Relaxed structures: PdZnIn4

In PdZnIn4, every Zn atom was replaced by Cu or Ga. Each began in the structure of PdZnIn4, and the atoms and the lattice relaxed within its symmetry.

PdZnIn4 (P4/mmm), relaxed in N12 (VASP):
{"group": "P4/mmm", "cell": {"a": 4.531, "c": 6.504}, "sites": [["In", "4i", 0, 0.5, 0.2446], ["Pd", "1a", 0, 0, 0], ["Zn", "1d", 0.5, 0.5, 0.5]]}

PdCuIn4 (P4/mmm), relaxed in N12 (VASP):
{"group": "P4/mmm", "cell": {"a": 4.485, "c": 6.337}, "sites": [["Cu", "1d", 0.5, 0.5, 0.5], ["In", "4i", 0, 0.5, 0.2547], ["Pd", "1a", 0, 0, 0]]}

PdGaIn4 (P4/mmm), relaxed in PBEsol (our DFT code):
{"group": "P4/mmm", "cell": {"a": 4.579, "c": 6.504}, "sites": [["Ga", "1d", 0.5, 0.5, 0.5], ["In", "4i", 0, 0.5, 0.2391], ["Pd", "1a", 0, 0, 0]]}

PdGaIn4 (P4/mmm), relaxed in N12 (VASP):
{"group": "P4/mmm", "cell": {"a": 4.588, "c": 6.535}, "sites": [["Ga", "1d", 0.5, 0.5, 0.5], ["In", "4i", 0, 0.5, 0.2402], ["Pd", "1a", 0, 0, 0]]}
